Relaxed structures: P63/mmc La(0001) on F-43m BAs(111)A

3 cells of La(0001) on 4 of BAs(111)A, with [01-10] along [10-1]; the film is strained by +4.1% and +4.1% in the plane and −3.1% along its normal. The learned potential PET-MAD placed the film on the substrate, for up to three pairs of terminations. DFT then relaxed up to 6 Å on each side of the interface, with the rest of the substrate held and the rest of the film rigid, and the same atoms of each slab alone.

The interface (As32B32La12), relaxed in r2SCAN+rVV10:
76
Lattice="6.7606 0 0 3.3803 5.8548 0 0 0 44.8" pbc="T T F"
As 1.729 0.989 6.795
As 5.045 1.001 6.795
As 3.383 3.866 6.796
B 3.382 1.95 7.785
B 6.767 1.071 7.967
B 4.311 5.318 7.969
B 9.213 5.317 7.967
As 3.379 1.951 9.829
As 6.762 1.909 9.855
As 5.034 4.903 9.855
As 8.489 4.901 9.856
B 3.38 0.003 10.513
B 1.695 2.923 10.514
B 5.065 2.924 10.513
B 0 0 10.668
As 0 0 12.629
As 3.38 0 12.629
As 1.69 2.927 12.629
As 5.07 2.927 12.629
B 1.69 0.976 13.319
B 5.07 0.976 13.319
B 3.38 3.903 13.319
B 6.761 3.903 13.319
As 1.69 0.976 15.389
As 5.07 0.976 15.389
As 3.38 3.903 15.389
As 6.761 3.903 15.389
B 3.38 1.952 16.079
B 6.761 1.952 16.079
B 5.07 4.879 16.079
B 8.451 4.879 16.079
As 3.38 1.952 18.149
As 6.761 1.952 18.149
As 5.07 4.879 18.149
As 8.451 4.879 18.149
B 0 0 18.839
B 3.38 0 18.839
B 1.69 2.927 18.839
B 5.07 2.927 18.839
As 0 0 20.909
As 3.38 0 20.909
As 1.69 2.927 20.909
As 5.07 2.927 20.909
B 1.69 0.976 21.599
B 5.07 0.976 21.599
B 3.38 3.903 21.599
B 6.761 3.903 21.599
As 1.695 0.985 23.666
As 5.083 0.969 23.677
As 3.374 3.893 23.665
As 6.743 3.914 23.676
B 6.777 1.963 24.346
B 5.031 4.901 24.348
B 8.449 4.86 24.345
B 3.395 1.942 24.358
As 6.799 1.965 26.422
As 8.461 4.844 26.418
As 3.469 1.904 26.464
As 5.055 4.886 26.454
B 5.149 2.947 27.118
B 6.782 5.781 27.112
B 6.647 0.067 27.219
B 1.782 2.882 27.168
La 6.939 3.815 29.125
As 5.804 0.534 29.219
La 2.094 0.856 29.23
La 3.721 3.577 29.272
La 5.661 0.736 32.123
La 2.289 2.731 32.753
La 5.735 4.622 32.825
La 1.076 0.738 35.545
La 4.456 2.69 35.545
La 7.837 4.641 35.545
La 3.328 0.733 38.228
La 6.708 2.685 38.228
La 3.328 4.637 38.228

The strained slab of P63/mmc La(0001) alone (La12), relaxed in r2SCAN+rVV10:
12
Lattice="6.7606 0 0 3.3803 5.8548 0 0 0 21.6" pbc="T T F"
La 1.602 0.701 6.449
La 5.003 2.627 6.439
La 8.348 4.574 6.433
La 3.861 0.686 9.226
La 7.231 2.652 9.246
La 3.842 4.589 9.215
La 1.594 0.705 12.296
La 4.974 2.656 12.296
La 8.354 4.608 12.296
La 3.846 0.7 14.979
La 7.226 2.651 14.979
La 3.846 4.603 14.979

The interface (As32B32La12), relaxed in r2SCAN+rVV10:
76
Lattice="6.7606 0 0 3.3803 5.8548 0 0 0 44.8" pbc="T T F"
B 6.76 1.955 6.763
As 3.384 3.907 7.232
As 1.657 1.001 7.518
As 5.11 0.999 7.513
As 6.763 3.866 7.52
B 3.383 2.045 8.114
B 4.994 4.836 8.115
B 8.534 4.835 8.114
B 6.766 1.957 8.517
As 3.384 1.963 10.246
As 5.066 4.878 10.247
As 8.46 4.877 10.246
As 6.762 1.953 10.455
B 3.382 0.001 10.947
B 1.716 2.942 10.993
B 5.048 2.944 10.994
B 3.382 5.826 10.994
As 0 0 13.051
As 3.38 0 13.051
As 1.69 2.927 13.051
As 5.07 2.927 13.051
B 1.69 0.976 13.741
B 5.07 0.976 13.741
B 3.38 3.903 13.741
B 6.761 3.903 13.741
As 1.69 0.976 15.811
As 5.07 0.976 15.811
As 3.38 3.903 15.811
As 6.761 3.903 15.811
B 3.38 1.952 16.501
B 6.761 1.952 16.501
B 5.07 4.879 16.501
B 8.451 4.879 16.501
As 3.38 1.952 18.571
As 6.761 1.952 18.571
As 5.07 4.879 18.571
As 8.451 4.879 18.571
B 0 0 19.261
B 3.38 0 19.261
B 1.69 2.927 19.261
B 5.07 2.927 19.261
As 0 0 21.331
As 3.38 0 21.331
As 1.69 2.927 21.331
As 5.07 2.927 21.331
B 1.69 0.976 22.021
B 5.07 0.976 22.021
B 3.38 3.903 22.021
B 6.761 3.903 22.021
As 1.688 0.972 24.092
As 5.072 0.974 24.094
As 3.377 3.909 24.098
As 6.764 3.911 24.076
B 3.38 1.953 24.753
B 6.761 1.976 24.756
B 5.084 4.865 24.781
B 8.436 4.874 24.8
As 3.375 1.943 26.824
As 6.758 1.948 26.804
As 5.044 4.87 26.849
As 8.473 4.896 26.884
B 3.35 0.038 27.605
B 1.711 2.89 27.604
B 5.048 2.88 27.613
La 6.821 0.119 28.97
La 6.788 3.936 29.381
La 3.39 1.993 29.835
La 4.861 0.169 32.55
La 1.263 2.129 32.6
La 4.757 4.295 32.605
La 6.94 0.313 35.519
La 3.559 2.264 35.519
La 6.94 4.216 35.519
La 2.431 0.308 38.202
La 5.811 2.26 38.202
La 2.431 4.211 38.202
